Relaxed structures from a DFT study of interstitial Al at the 30° Shockley partial in Si (Fd-3m)

They can include metastable forms and reference structures, such as a clean host or a free molecule. Learned potentials proposed many of the starting structures, and made any amorphous part.

The defect in the dipole's cell (AlSi576, charge +1), relaxed in r2SCAN:
577
Lattice="20.5541 -18.8822 0.9265 19.5229 18.8822 -0.7957 0 0 15.3992" pbc="T T T"
Si 11.994 9.026 -0.319
Si 27.567 9.824 -0.265
Si 16.499 5.888 -0.152
Si 25.381 6.672 -0.179
Si 25.362 9.021 -0.185
Si 14.233 9.807 -0.201
Si 14.263 12.175 -0.177
Si 21.015 2.741 -0.05
Si 16.549 3.532 -0.087
Si 23.222 3.532 -0.077
Si 23.171 5.884 -0.128
Si 18.725 6.667 -0.125
Si 18.707 9.023 -0.138
Si 20.931 9.806 -0.134
Si 20.941 12.162 -0.103
Si 23.16 12.948 -0.13
Si 16.505 12.951 -0.112
Si 23.195 15.305 -0.063
Si 16.565 15.309 -0.035
Si 18.806 16.106 -0.013
Si 12.378 -0.411 0.14
Si 18.911 -0.398 0.078
Si 14.55 0.389 0.066
Si 21.115 0.387 0.056
Si 25.743 -2.752 0.246
Si 12.421 -2.779 0.266
Si 28.079 -6.67 0.399
Si 10.288 -6.035 0.436
Si 10.284 -3.727 0.437
Si 30.317 -3.485 0.443
Si 30.324 -5.882 0.508
Si 8.049 -6.727 0.556
Si 5.878 -2.774 0.672
Si 32.603 -2.732 0.832
Si 5.953 -0.393 0.85
Si 3.789 0.409 0.944
Si 39.558 -0.408 1.074
Si 37.37 0.403 1.129
Si 4.065 2.764 1.165
Si 6.334 3.529 1.244
Si 32.9 -0.367 1.334
Si 6.377 5.894 1.319
Si 33.126 3.61 1.441
Si 33.137 5.95 1.483
Si 8.626 6.646 1.518
Si 28.701 6.714 1.607
Si 28.689 9.054 1.63
Si 10.878 9.831 1.581
Si 9.185 -0.625 1.717
Si 10.949 2.693 1.68
Si 30.918 2.873 1.653
Si 13.136 5.878 1.68
Si 26.506 5.896 1.732
Si 15.358 9.029 1.738
Si 24.253 9.799 1.749
Si 24.346 2.746 1.846
Si 13.173 3.515 1.76
Si 26.545 3.541 1.779
Si 19.841 5.881 1.809
Si 15.367 6.667 1.758
Si 22.058 6.664 1.798
Si 22.038 9.017 1.787
Si 17.59 9.808 1.784
Si 24.254 12.148 1.776
Si 17.61 12.167 1.816
Si 19.839 12.952 1.831
Si 28.866 -0.387 1.906
Si 24.469 0.393 1.935
Si 17.678 2.744 1.86
Si 19.894 3.527 1.864
Si 19.89 15.309 1.905
Si 22.115 16.107 1.886
Si 15.595 -0.4 2.04
Si 22.265 -0.402 1.973
Si 11.245 0.367 2.036
Si 17.799 0.391 2.001
Si 17.969 -16.111 2.1
Si 20.195 -15.317 2.082
Si 20.173 -3.536 2.111
Si 15.724 -2.754 2.127
Si 22.39 -2.754 2.115
Si 20.242 -12.96 2.153
Si 15.826 -12.155 2.207
Si 22.472 -12.177 2.169
Si 15.822 -9.807 2.231
Si 22.487 -9.818 2.197
Si 18.039 -9.025 2.193
Si 24.72 -9.04 2.243
Si 18.014 -6.673 2.179
Si 24.708 -6.678 2.22
Si 13.57 -5.906 2.243
Si 20.231 -5.89 2.168
Si 13.526 -3.553 2.192
Si 26.897 -3.528 2.209
Si 11.388 -9.065 2.349
Si 26.942 -5.892 2.299
Si 9.169 -2.885 2.328
Si 29.13 -2.719 2.3
Si 30.931 0.625 2.329
Si 29.2 -9.853 2.402
Si 11.375 -6.727 2.372
Si 31.457 -6.67 2.472
Si 6.942 -5.957 2.5
Si 6.961 -3.618 2.547
Si 33.703 -5.907 2.663
Si 7.256 0.365 2.699
Si 33.762 -3.538 2.76
Si 36.027 -2.772 2.826
Si 2.72 -0.407 2.863
Si 0.532 0.4 2.918
Si 36.308 -0.42 3.05
Si 34.162 0.42 3.209
Si 7.478 2.705 3.152
Si 34.212 2.794 3.328
Si 32.031 6.719 3.427
Si 9.748 3.432 3.536
Si 29.797 3.715 3.544
Si 9.753 5.824 3.477
Si 29.792 6.026 3.542
Si 11.995 9.026 3.535
Si 11.989 6.646 3.579
Si 27.582 9.81 3.583
Si 14.316 2.736 3.727
Si 27.657 2.773 3.704
Si 16.494 5.884 3.699
Si 23.181 5.883 3.719
Si 18.72 6.666 3.726
Si 25.392 6.673 3.666
Si 18.706 9.023 3.711
Si 25.369 9.023 3.662
Si 14.231 9.814 3.65
Si 20.93 9.807 3.715
Si 14.256 12.184 3.679
Si 20.946 12.165 3.745
Si 16.499 12.954 3.744
Si 23.168 12.951 3.717
Si 27.716 0.408 3.825
Si 21.024 2.742 3.797
Si 16.541 3.526 3.765
Si 23.232 3.529 3.77
Si 16.556 15.313 3.828
Si 23.216 15.309 3.782
Si 18.795 16.106 3.845
Si 18.952 -0.396 3.916
Si 25.538 -0.4 3.894
Si 14.437 0.386 3.947
Si 21.156 0.39 3.894
Si 21.279 -16.114 4
Si 23.521 -15.321 4.024
Si 19.054 -2.749 4.025
Si 12.225 -0.429 4.046
Si 16.898 -15.302 4.052
Si 23.577 -12.962 4.097
Si 16.924 -12.948 4.115
Si 19.143 -12.167 4.087
Si 19.147 -9.811 4.115
Si 21.371 -9.031 4.118
Si 21.35 -6.675 4.102
Si 16.902 -5.891 4.105
Si 23.576 -5.897 4.13
Si 16.846 -3.539 4.051
Si 23.524 -3.542 4.06
Si 12.414 -2.775 4.122
Si 25.746 -2.747 4.1
Si 25.819 -12.188 4.161
Si 12.51 -9.832 4.245
Si 25.843 -9.82 4.182
Si 14.714 -9.027 4.166
Si 14.692 -6.679 4.156
Si 28.084 -9.042 4.298
Si 28.092 -6.662 4.251
Si 10.245 -5.915 4.293
Si 10.224 -3.554 4.3
Si 30.354 -3.458 4.292
Si 8.046 -6.726 4.407
Si 30.332 -5.847 4.351
Si 5.919 -2.792 4.515
Si 6.132 -0.431 4.638
Si 32.635 -2.733 4.671
Si 3.925 0.391 4.749
Si 30.942 0.619 4.784
Si 39.503 -0.409 4.964
Si 37.313 0.399 5.034
Si 4.084 2.755 5.005
Si 32.991 -0.407 5.065
Si 6.347 3.519 5.078
Si 6.386 5.888 5.16
Si 33.136 3.627 5.27
Si 33.143 5.962 5.332
Si 30.935 2.881 5.385
Si 8.631 6.645 5.363
Si 10.875 9.84 5.43
Si 10.922 2.68 5.545
Si 13.127 5.868 5.534
Si 28.696 6.724 5.503
Si 28.688 9.061 5.503
Si 13.158 3.5 5.615
Si 26.54 3.546 5.63
Si 26.501 5.9 5.588
Si 15.36 6.661 5.608
Si 22.06 6.664 5.643
Si 15.356 9.025 5.586
Si 22.037 9.016 5.634
Si 17.59 9.804 5.633
Si 24.252 9.798 5.597
Si 24.25 12.146 5.629
Si 28.983 -0.366 5.69
Si 17.682 2.745 5.706
Si 24.343 2.746 5.703
Si 19.897 3.528 5.71
Si 19.844 5.882 5.655
Si 17.613 12.164 5.663
Si 19.842 12.951 5.678
Si 19.898 15.309 5.75
Si 22.125 16.107 5.727
Si 15.629 -0.401 5.844
Si 22.251 -0.402 5.845
Si 17.824 0.393 5.82
Si 24.45 0.393 5.818
Si 20.189 -15.316 5.94
Si 17.961 -16.113 5.963
Si 20.238 -12.959 6.006
Si 22.468 -12.173 6.022
Si 22.487 -9.813 6.047
Si 18.04 -9.023 6.045
Si 18.014 -6.671 6.033
Si 20.231 -5.89 6.021
Si 13.532 -3.556 6.04
Si 20.174 -3.536 5.962
Si 15.729 -2.754 5.968
Si 22.39 -2.754 5.966
Si 11.088 0.348 5.987
Si 15.831 -12.149 6.054
Si 15.825 -9.802 6.082
Si 24.721 -9.034 6.095
Si 24.714 -6.671 6.07
Si 13.576 -5.908 6.085
Si 26.948 -5.881 6.145
Si 26.916 -3.514 6.059
Si 29.153 -2.696 6.134
Si 11.389 -9.067 6.175
Si 11.379 -6.73 6.172
Si 29.202 -9.854 6.25
Si 31.448 -6.659 6.32
Si 9.143 -2.875 6.306
Si 6.937 -5.96 6.354
Si 6.943 -3.623 6.426
Si 33.693 -5.9 6.524
Si 33.738 -3.533 6.613
Si 35.999 -2.765 6.684
Si 2.78 -0.406 6.662
Si 0.587 0.399 6.731
Si 7.091 0.393 6.652
Si 36.165 -0.402 6.942
Si 9.142 -0.622 6.962
Si 7.449 2.723 7.022
Si 33.962 0.423 7.067
Si 34.164 2.786 7.176
Si 9.746 5.829 7.331
Si 32.03 6.723 7.278
Si 9.732 3.441 7.392
Si 29.843 3.563 7.38
Si 29.829 5.92 7.386
Si 11.984 6.649 7.429
Si 11.993 9.029 7.382
Si 27.567 9.825 7.434
Si 27.658 2.769 7.549
Si 16.499 5.889 7.547
Si 25.38 6.674 7.515
Si 25.362 9.022 7.511
Si 14.233 9.809 7.499
Si 14.26 12.177 7.523
Si 27.835 0.422 7.619
Si 14.33 2.735 7.573
Si 21.016 2.741 7.647
Si 16.549 3.532 7.612
Si 23.223 3.531 7.62
Si 23.171 5.884 7.57
Si 18.725 6.667 7.574
Si 18.708 9.023 7.561
Si 20.931 9.806 7.565
Si 20.941 12.162 7.596
Si 23.16 12.948 7.569
Si 16.502 12.952 7.588
Si 23.195 15.304 7.637
Si 25.627 -0.397 7.722
Si 21.117 0.388 7.749
Si 16.561 15.311 7.666
Si 18.803 16.106 7.689
Si 21.292 -16.115 7.844
Si 12.379 -0.411 7.839
Si 18.912 -0.398 7.774
Si 14.55 0.388 7.765
Si 16.866 -15.314 7.905
Si 23.532 -15.324 7.865
Si 23.582 -12.964 7.941
Si 19.134 -12.172 7.939
Si 16.838 -3.537 7.902
Si 23.528 -3.537 7.908
Si 19.046 -2.75 7.874
Si 25.754 -2.746 7.945
Si 16.912 -12.956 7.967
Si 25.825 -12.194 8.006
Si 19.146 -9.815 7.965
Si 25.845 -9.825 8.029
Si 14.708 -9.03 8.017
Si 21.37 -9.032 7.969
Si 14.682 -6.681 8.009
Si 21.353 -6.675 7.951
Si 16.893 -5.89 7.956
Si 23.58 -5.894 7.978
Si 12.421 -2.779 7.965
Si 12.494 -9.814 8.097
Si 28.083 -9.042 8.147
Si 28.087 -6.661 8.101
Si 10.289 -6.035 8.136
Si 10.284 -3.727 8.136
Si 30.329 -3.446 8.146
Si 30.322 -5.838 8.204
Si 8.049 -6.726 8.255
Si 5.879 -2.775 8.372
Si 32.598 -2.718 8.533
Si 5.954 -0.393 8.55
Si 3.79 0.409 8.644
Si 39.55 -0.408 8.776
Si 37.358 0.398 8.833
Si 4.066 2.764 8.865
Si 6.334 3.529 8.944
Si 32.826 -0.38 8.991
Si 6.377 5.894 9.019
Si 33.118 3.613 9.138
Si 33.136 5.951 9.183
Si 8.626 6.646 9.217
Si 30.906 2.889 9.342
Si 28.697 6.724 9.308
Si 28.688 9.061 9.332
Si 10.875 9.839 9.279
Si 9.186 -0.625 9.417
Si 10.949 2.693 9.379
Si 13.136 5.878 9.379
Si 26.501 5.907 9.429
Si 15.358 9.029 9.437
Si 24.254 9.799 9.448
Si 24.343 2.747 9.544
Si 13.173 3.515 9.46
Si 26.536 3.557 9.47
Si 19.842 5.881 9.508
Si 15.367 6.667 9.457
Si 22.059 6.664 9.497
Si 22.038 9.017 9.486
Si 17.59 9.808 9.483
Si 24.255 12.148 9.475
Si 17.609 12.167 9.514
Si 19.838 12.952 9.531
Si 28.829 -0.375 9.619
Si 24.463 0.393 9.624
Si 17.678 2.744 9.559
Si 19.895 3.527 9.563
Si 19.889 15.309 9.605
Si 22.114 16.106 9.586
Si 15.596 -0.4 9.738
Si 22.261 -0.401 9.667
Si 11.246 0.367 9.736
Si 17.801 0.391 9.698
Si 17.966 -16.115 9.801
Si 20.192 -15.319 9.782
Si 20.172 -3.536 9.808
Si 15.724 -2.753 9.826
Si 22.388 -2.753 9.809
Si 20.241 -12.962 9.853
Si 15.824 -12.154 9.907
Si 22.471 -12.178 9.868
Si 15.822 -9.806 9.931
Si 22.486 -9.819 9.896
Si 18.038 -9.025 9.893
Si 24.718 -9.041 9.942
Si 18.014 -6.672 9.878
Si 24.706 -6.679 9.919
Si 13.57 -5.904 9.943
Si 20.231 -5.89 9.867
Si 13.526 -3.552 9.891
Si 26.897 -3.528 9.911
Si 30.889 0.626 9.918
Si 26.937 -5.891 9.997
Si 9.17 -2.885 10.028
Si 29.119 -2.701 9.996
Si 29.2 -9.853 10.1
Si 11.388 -9.062 10.051
Si 11.375 -6.725 10.072
Si 31.45 -6.66 10.163
Si 6.943 -5.958 10.2
Si 6.962 -3.619 10.247
Si 33.698 -5.906 10.365
Si 33.743 -3.54 10.441
Si 7.257 0.364 10.399
Si 36.011 -2.774 10.524
Si 2.72 -0.408 10.562
Si 0.531 0.399 10.615
Si 36.278 -0.419 10.751
Si 34.11 0.384 10.853
Si 7.478 2.705 10.852
Si 34.198 2.765 11.015
Si 32.029 6.718 11.127
Si 9.748 3.432 11.236
Si 29.79 3.722 11.235
Si 9.753 5.823 11.176
Si 29.788 6.03 11.242
Si 11.994 9.026 11.23
Si 11.988 6.645 11.276
Si 27.582 9.81 11.286
Si 14.317 2.736 11.426
Si 27.642 2.797 11.396
Si 16.494 5.884 11.398
Si 23.18 5.884 11.419
Si 18.72 6.665 11.425
Si 25.39 6.677 11.366
Si 18.707 9.022 11.41
Si 25.368 9.026 11.363
Si 14.231 9.812 11.35
Si 20.931 9.806 11.414
Si 14.255 12.181 11.376
Si 20.947 12.164 11.444
Si 23.169 12.95 11.417
Si 16.497 12.951 11.442
Si 27.654 0.438 11.474
Si 21.023 2.742 11.496
Si 16.542 3.526 11.464
Si 23.23 3.53 11.469
Si 16.549 15.31 11.521
Si 23.216 15.308 11.481
Si 18.789 16.105 11.543
Si 18.951 -0.396 11.615
Si 25.502 -0.4 11.596
Si 14.438 0.386 11.646
Si 21.154 0.39 11.592
Si 21.278 -16.115 11.699
Si 16.884 -15.314 11.749
Si 23.52 -15.322 11.723
Si 19.053 -2.75 11.723
Si 12.226 -0.429 11.746
Si 16.917 -12.957 11.813
Si 23.576 -12.963 11.796
Si 19.138 -12.172 11.786
Si 19.144 -9.815 11.814
Si 21.368 -9.034 11.817
Si 21.347 -6.678 11.801
Si 16.902 -5.892 11.804
Si 23.572 -5.899 11.827
Si 16.846 -3.539 11.75
Si 23.511 -3.543 11.757
Si 12.415 -2.775 11.822
Si 25.728 -2.745 11.789
Si 25.818 -12.189 11.861
Si 12.509 -9.833 11.946
Si 25.842 -9.822 11.881
Si 14.714 -9.028 11.865
Si 14.692 -6.679 11.856
Si 28.088 -6.664 11.947
Si 28.082 -9.044 11.997
Si 10.245 -5.915 11.994
Si 10.225 -3.554 12
Si 30.339 -3.456 11.983
Si 8.046 -6.726 12.109
Si 30.326 -5.847 12.05
Si 5.919 -2.793 12.214
Si 6.133 -0.431 12.337
Si 32.62 -2.742 12.368
Si 3.926 0.391 12.447
Si 30.913 0.614 12.37
Si 39.5 -0.409 12.659
Si 37.31 0.4 12.721
Si 4.084 2.755 12.704
Si 32.954 -0.413 12.762
Si 6.347 3.518 12.777
Si 6.385 5.886 12.859
Si 33.13 3.607 12.958
Si 33.138 5.947 13.028
Si 30.925 2.859 13.065
Si 8.631 6.643 13.062
Si 10.876 9.834 13.127
Si 10.922 2.68 13.244
Si 13.127 5.867 13.232
Si 28.698 6.718 13.207
Si 28.689 9.057 13.207
Si 28.933 -0.354 13.335
Si 13.158 3.5 13.314
Si 26.534 3.554 13.329
Si 26.498 5.905 13.29
Si 15.361 6.66 13.308
Si 22.06 6.664 13.343
Si 15.356 9.023 13.285
Si 22.037 9.016 13.335
Si 17.59 9.803 13.333
Si 24.252 9.797 13.299
Si 24.25 12.145 13.33
Si 17.682 2.745 13.406
Si 24.339 2.748 13.404
Si 19.898 3.528 13.411
Si 19.844 5.882 13.355
Si 17.613 12.163 13.361
Si 19.843 12.951 13.377
Si 19.897 15.308 13.446
Si 22.125 16.107 13.425
Si 15.63 -0.401 13.544
Si 22.238 -0.403 13.548
Si 17.825 0.393 13.521
Si 24.432 0.394 13.52
Si 20.186 -15.317 13.638
Si 17.958 -16.114 13.658
Si 20.237 -12.96 13.705
Si 22.467 -12.174 13.721
Si 22.485 -9.815 13.746
Si 18.038 -9.026 13.744
Si 18.011 -6.674 13.733
Si 20.228 -5.892 13.72
Si 13.532 -3.556 13.74
Si 20.169 -3.538 13.662
Si 26.882 -3.521 13.749
Si 15.729 -2.755 13.668
Si 22.384 -2.755 13.666
Si 11.089 0.348 13.686
Si 15.826 -12.156 13.752
Si 15.821 -9.807 13.781
Si 24.719 -9.037 13.793
Si 24.708 -6.674 13.768
Si 13.575 -5.908 13.785
Si 26.944 -5.888 13.842
Si 29.122 -2.715 13.821
Si 29.201 -9.856 13.948
Si 11.388 -9.068 13.875
Si 11.379 -6.731 13.873
Si 31.449 -6.667 14.012
Si 9.143 -2.874 14.006
Si 6.936 -5.96 14.055
Si 6.943 -3.623 14.126
Si 33.694 -5.906 14.224
Si 33.736 -3.537 14.301
Si 36 -2.769 14.383
Si 2.78 -0.406 14.359
Si 0.587 0.399 14.426
Si 7.091 0.393 14.352
Si 36.182 -0.407 14.635
Si 9.141 -0.622 14.661
Si 7.448 2.723 14.722
Si 33.981 0.421 14.754
Si 34.164 2.786 14.872
Si 9.746 5.829 15.03
Si 32.031 6.714 14.974
Si 9.732 3.441 15.092
Si 29.852 3.533 15.077
Si 29.833 5.9 15.087
Si 11.984 6.647 15.128
Al 30.797 -0.711 15.188
Si 27.656 2.769 15.244
Si 27.809 0.419 15.308
Si 14.33 2.736 15.273
Si 25.604 -0.406 15.423
Si 21.291 -16.115 15.542
Si 16.868 -15.315 15.602
Si 23.531 -15.324 15.563
Si 23.581 -12.965 15.639
Si 19.134 -12.173 15.638
Si 16.838 -3.538 15.603
Si 23.519 -3.541 15.609
Si 19.045 -2.751 15.576
Si 16.911 -12.957 15.665
Si 25.824 -12.197 15.705
Si 19.145 -9.816 15.664
Si 25.842 -9.828 15.728
Si 14.707 -9.034 15.716
Si 21.369 -9.033 15.668
Si 14.681 -6.683 15.708
Si 21.351 -6.677 15.651
Si 16.892 -5.892 15.656
Si 23.577 -5.897 15.678
Si 12.493 -9.82 15.796
Si 28.081 -9.049 15.845
